Relaxed crystal structures

LiSr4Tl12 (Im-3m), relaxed in r2SCAN:
{"group": "Im-3m", "cell": {"a": 10.004}, "sites": [["Li", "2a", 0, 0, 0], ["Sr", "8c", 0.25, 0.25, 0.25], ["Tl", "12d", 0.25, 0, 0.5], ["Tl", "12e", 0.2838, 0, 0]]}

Li2SrB14 (P4/mbm), relaxed in r2SCAN:
{"group": "P4/mbm", "cell": {"a": 8.828, "c": 3.988}, "sites": [["Sr", "2a", 0, 0, 0], ["Li", "4g", 0.384, 0.884, 0], ["B", "4h", 0.066, 0.566, 0.5], ["B", "8j", 0.2512, 0.5297, 0.5], ["B", "8j", 0.3392, 0.6989, 0.5], ["B", "8k", 0.1776, 0.6776, 0.213]]}

Li2Sr3B26 (Cmmm), relaxed in r2SCAN:
{"group": "Cmmm", "cell": {"a": 11.293, "b": 13.027, "c": 4.111}, "sites": [["Sr", "2b", 0.5, 0, 0], ["Sr", "4e", 0.25, 0.25, 0], ["Li", "4i", 0, 0.1054, 0], ["B", "4h", 0.0751, 0, 0.5], ["B", "8q", 0.1616, 0.1044, 0.5], ["B", "8q", 0.304, 0.0658, 0.5], ["B", "8o", 0.2001, 0, 0.2124], ["B", "8q", 0.0774, 0.2133, 0.5], ["B", "8q", 0.0792, 0.3483, 0.5], ["B", "8n", 0, 0.2802, 0.2041]]}

Li2Sr3B26 (Cmmm), relaxed in r2SCANh:
{"group": "Cmmm", "cell": {"a": 11.28, "b": 13.013, "c": 4.108}, "sites": [["Sr", "2b", 0.5, 0, 0], ["Sr", "4e", 0.25, 0.25, 0], ["Li", "4i", 0, 0.1052, 0], ["B", "4h", 0.0752, 0, 0.5], ["B", "8q", 0.1617, 0.1043, 0.5], ["B", "8q", 0.304, 0.0658, 0.5], ["B", "8o", 0.2002, 0, 0.2125], ["B", "8q", 0.0773, 0.2133, 0.5], ["B", "8q", 0.0791, 0.3483, 0.5], ["B", "8n", 0, 0.2802, 0.2044]]}

Li2Sr3B26 (Pbam), relaxed in r2SCAN:
{"group": "Pbam", "cell": {"a": 8.624, "b": 17.076, "c": 4.11}, "sites": [["Sr", "2c", 0, 0.5, 0], ["Sr", "4g", 0.0769, 0.2553, 0], ["Li", "4g", 0.1179, 0.0543, 0], ["B", "4h", 0.0648, 0.9628, 0.5], ["B", "4h", 0.2585, 0.9705, 0.5], ["B", "4h", 0.0177, 0.8681, 0.5], ["B", "4h", 0.3342, 0.8792, 0.5], ["B", "4h", 0.1796, 0.8146, 0.5], ["B", "8i", 0.17, 0.8996, 0.2124], ["B", "4h", 0.3104, 0.0674, 0.5], ["B", "4h", 0.1767, 0.144, 0.5], ["B", "4h", 0.4654, 0.1355, 0.5], ["B", "4h", 0.3233, 0.2135, 0.5], ["B", "8i", 0.3197, 0.1397, 0.2041]]}

LiSrAs (P-6m2), relaxed in r2SCAN:
{"group": "P-6m2", "cell": {"a": 4.447, "c": 29.372}, "sites": [["Sr", "1a", 0, 0, 0], ["Sr", "2g", 0, 0, 0.1471], ["Sr", "2g", 0, 0, 0.2902], ["Sr", "2g", 0, 0, 0.43], ["As", "2h", "1/3", "2/3", 0.0736], ["Li", "2i", "2/3", "1/3", 0.0736], ["As", "2h", "1/3", "2/3", 0.2201], ["Li", "2i", "2/3", "1/3", 0.2222], ["As", "2i", "2/3", "1/3", 0.36], ["Li", "2h", "1/3", "2/3", 0.3598], ["As", "1d", "1/3", "2/3", 0.5], ["Li", "1f", "2/3", "1/3", 0.5]]}

LiSrAs (P-6m2), relaxed in r2SCAN:
{"group": "P-6m2", "cell": {"a": 4.448, "c": 41.923}, "sites": [["Sr", "2g", 0, 0, 0.0516], ["Sr", "2g", 0, 0, 0.1547], ["Sr", "2g", 0, 0, 0.2549], ["Sr", "2g", 0, 0, 0.3529], ["Sr", "2g", 0, 0, 0.451], ["As", "1c", "1/3", "2/3", 0], ["Li", "1e", "2/3", "1/3", 0], ["As", "2h", "1/3", "2/3", 0.1031], ["Li", "2i", "2/3", "1/3", 0.1032], ["As", "2h", "1/3", "2/3", 0.2058], ["Li", "2i", "2/3", "1/3", 0.2072], ["As", "2i", "2/3", "1/3", 0.3038], ["Li", "2h", "1/3", "2/3", 0.3037], ["As", "2h", "1/3", "2/3", 0.4019], ["Li", "2i", "2/3", "1/3", 0.4019], ["As", "1f", "2/3", "1/3", 0.5], ["Li", "1d", "1/3", "2/3", 0.5]]}

Li2SrB13 (Cmmm), relaxed in r2SCAN:
{"group": "Cmmm", "cell": {"a": 11.49, "b": 12.786, "c": 4.092}, "sites": [["Li", "4g", 0.3857, 0, 0], ["Sr", "4e", 0.25, 0.25, 0], ["Li", "4i", 0, 0.1113, 0], ["B", "4h", 0.0734, 0, 0.5], ["B", "8q", 0.1578, 0.1075, 0.5], ["B", "8q", 0.2971, 0.0671, 0.5], ["B", "8o", 0.1947, 0, 0.2143], ["B", "8q", 0.0751, 0.2188, 0.5], ["B", "8q", 0.0793, 0.3565, 0.5], ["B", "8n", 0, 0.2891, 0.2032]]}
